Relaxed surfaces of ZrAl5Co2 (I4/mmm)

Miller indices refer to the conventional cell with roughly a = 4.0 Å, c = 14.2 Å. A slab's termination, or an adsorbate's site, needn't be the most stable one. Unless it was free, the lattice is the bulk crystal's, which may come from another functional.

A (001) slab (10 Al, 4 Co and 2 Zr atoms, net moment 2 μB), relaxed in r2SCAN with the first 6 atoms held:
16
Lattice="3.9594 0 0 0 3.9594 0 0 0 27.4067" pbc="T T F"
Al 0 0 12.601
Zr 1.98 1.98 12.601
Al 1.98 0 14.806
Al 0 1.98 14.806
Co 1.98 1.98 16.12
Co 0 0 16.388
Al 1.98 0 7.626
Al 0 1.98 7.626
Co 0 0 8.826
Co 1.98 1.98 9.026
Al 1.98 0 10.422
Al 0 1.98 10.422
Al 1.98 0 17.7
Al 0 1.98 17.7
Zr 0 0 19.833
Al 1.98 1.98 19.831

A (114) slab (25 Al, 10 Co and 5 Zr atoms, net moment 5.2 μB), relaxed in r2SCAN:
40
Lattice="5.5994 0 0 2.7997 9.2046 0 0 0 24.3483" pbc="T T F"
Al 1.364 1.562 7.427
Al 4.235 1.562 7.427
Al 2.8 4.317 7.615
Zr 5.599 4.144 7.788
Co 2.8 8.719 7.769
Al 4.203 6.782 7.911
Al 6.996 6.782 7.911
Co 5.599 8.893 7.853
Al 4.214 9.014 9.736
Al 6.984 9.014 9.736
Zr 2.8 2.433 9.932
Al 5.599 2.383 9.928
Co 5.599 6.918 9.901
Co 2.8 7.107 10.034
Al 4.202 5.017 10.165
Al 6.997 5.017 10.165
Al 4.193 7.29 11.955
Al 7.006 7.29 11.955
Co 2.8 5.166 12.076
Al 2.8 0.689 12.174
Zr 5.599 0.689 12.174
Co 5.599 5.416 12.272
Al 1.393 3.293 12.393
Al 4.206 3.293 12.393
Al 4.197 5.565 14.183
Al 7.001 5.565 14.183
Co 5.599 3.475 14.314
Co 2.8 3.664 14.447
Zr 5.599 8.15 14.416
Al 2.8 8.199 14.42
Al 1.415 1.569 14.612
Al 4.185 1.569 14.612
Al 1.404 3.801 16.437
Al 4.196 3.801 16.437
Co 2.8 1.69 16.496
Co 5.599 1.864 16.579
Zr 2.8 6.439 16.561
Al 5.599 6.265 16.733
Al 4.164 9.021 16.921
Al 7.035 9.021 16.921

A (116) slab (60 Al, 24 Co and 12 Zr atoms, net moment 10.3 μB), relaxed in r2SCAN:
96
Lattice="5.5994 0 0 0 22.2635 0 0 0 26.0243" pbc="T T F"
Zr 0 0.205 7.634
Al 2.8 0.56 7.729
Al 1.357 2.755 8.242
Al 4.242 2.755 8.242
Al 1.394 13.898 8.262
Al 4.205 13.898 8.262
Co 2.8 15.754 8.36
Co 2.8 4.634 8.522
Co 0 15.88 8.546
Al 1.44 17.783 8.5
Al 4.16 17.783 8.5
Al 1.404 6.662 8.572
Al 4.195 6.662 8.572
Co 0 4.762 8.661
Al 0 9.157 9.225
Al 0 20.139 9.155
Zr 2.8 20.288 9.284
Zr 2.8 9.008 9.459
Al 1.385 11.5 9.996
Al 4.215 11.5 9.996
Al 1.365 0.438 10.136
Al 4.235 0.438 10.136
Co 0 13.455 10.122
Co 0 2.375 10.235
Co 2.8 2.481 10.35
Co 2.8 13.586 10.27
Al 1.404 15.59 10.412
Al 4.195 15.59 10.412
Al 1.39 4.44 10.51
Al 4.209 4.44 10.51
Al 2.8 18.087 11.104
Zr 0 6.942 11.245
Al 2.8 6.884 11.211
Zr 0 18.077 11.152
Al 1.394 9.427 11.94
Al 4.205 9.427 11.94
Al 1.4 20.554 11.88
Al 4.199 20.554 11.88
Co 2.8 0.197 12.009
Co 2.8 11.343 11.955
Co 0 0.39 12.248
Co 0 11.527 12.161
Al 1.407 13.43 12.211
Al 4.192 13.43 12.211
Al 1.411 2.294 12.306
Al 4.188 2.294 12.306
Al 0 15.932 12.965
Zr 2.8 15.935 12.96
Al 0 4.789 13.059
Zr 2.8 4.786 13.064
Al 1.411 18.427 13.718
Al 4.188 18.427 13.718
Al 1.407 7.29 13.813
Al 4.192 7.29 13.813
Co 0 20.331 13.776
Co 0 9.194 13.863
Co 2.8 20.524 14.015
Al 1.4 0.167 14.144
Al 4.199 0.167 14.144
Co 2.8 9.378 14.069
Al 1.394 11.294 14.084
Al 4.205 11.294 14.084
Zr 0 13.779 14.779
Al 2.8 13.837 14.813
Zr 0 2.644 14.873
Al 2.8 2.634 14.92
Al 1.39 16.281 15.514
Al 4.209 16.281 15.514
Al 1.404 5.13 15.612
Al 4.195 5.13 15.612
Co 2.8 18.239 15.675
Co 2.8 7.135 15.755
Co 0 18.346 15.789
Co 0 7.266 15.902
Al 1.365 20.283 15.888
Al 4.235 20.283 15.888
Al 1.385 9.22 16.028
Al 4.215 9.22 16.028
Zr 2.8 11.712 16.565
Zr 2.8 0.432 16.74
Al 0 11.563 16.8
Al 0 0.582 16.869
Co 0 15.959 17.363
Al 1.44 2.938 17.524
Al 4.16 2.938 17.524
Co 0 4.84 17.478
Al 1.404 14.059 17.452
Al 4.195 14.059 17.452
Co 2.8 16.087 17.502
Co 2.8 4.967 17.664
Al 1.394 6.823 17.762
Al 4.205 6.823 17.762
Al 1.357 17.966 17.783
Al 4.242 17.966 17.783
Al 2.8 20.16 18.295
Zr 0 20.515 18.39

A (101) slab (30 Al, 12 Co and 6 Zr atoms, net moment 6.6 μB), relaxed in r2SCAN:
48
Lattice="7.8237 0 0 2.0037 7.661 0 0 0 26.4646" pbc="T T F"
Al 1.789 5.667 7.561
Al 2.659 3.289 8.04
Al 3.704 7.328 8.036
Co 4.409 4.995 8.5
Co 3.515 1.12 8.579
Al 5.262 2.732 8.863
Al 6.255 6.533 8.855
Zr 6.803 0.214 9.318
Zr 7.85 4.136 9.33
Al 1.54 1.643 10.004
Al 2.567 5.468 10.101
Co 3.293 3.221 10.391
Co 4.294 7.074 10.392
Al 5.257 4.766 10.724
Al 4.278 0.927 10.771
Al 6.83 2.307 11.249
Al 7.777 6.15 11.289
Al 1.532 3.685 11.887
Al 2.538 7.529 11.895
Co 2.524 1.387 12.329
Co 3.544 5.211 12.336
Al 4.266 2.975 12.665
Al 5.265 6.81 12.664
Zr 5.82 0.524 13.232
Zr 6.822 4.355 13.232
Al 0.555 1.899 13.8
Al 1.554 5.734 13.799
Co 2.276 3.498 14.128
Co 3.296 7.322 14.135
Al 3.282 1.181 14.57
Al 4.288 5.024 14.578
Al 5.866 2.559 15.176
Al 6.814 6.403 15.216
Al 7.362 0.121 15.693
Al 8.386 3.943 15.741
Co 1.526 1.635 16.073
Co 2.527 5.488 16.073
Al 3.253 3.241 16.363
Al 4.28 7.066 16.461
Zr 4.837 0.834 17.147
Zr 5.793 4.574 17.134
Al 7.389 2.176 17.609
Al 8.382 5.977 17.602
Co 2.305 7.589 17.886
Co 1.411 3.714 17.965
Al 2.116 1.381 18.429
Al 3.161 5.42 18.425
Al 4.031 3.042 18.904
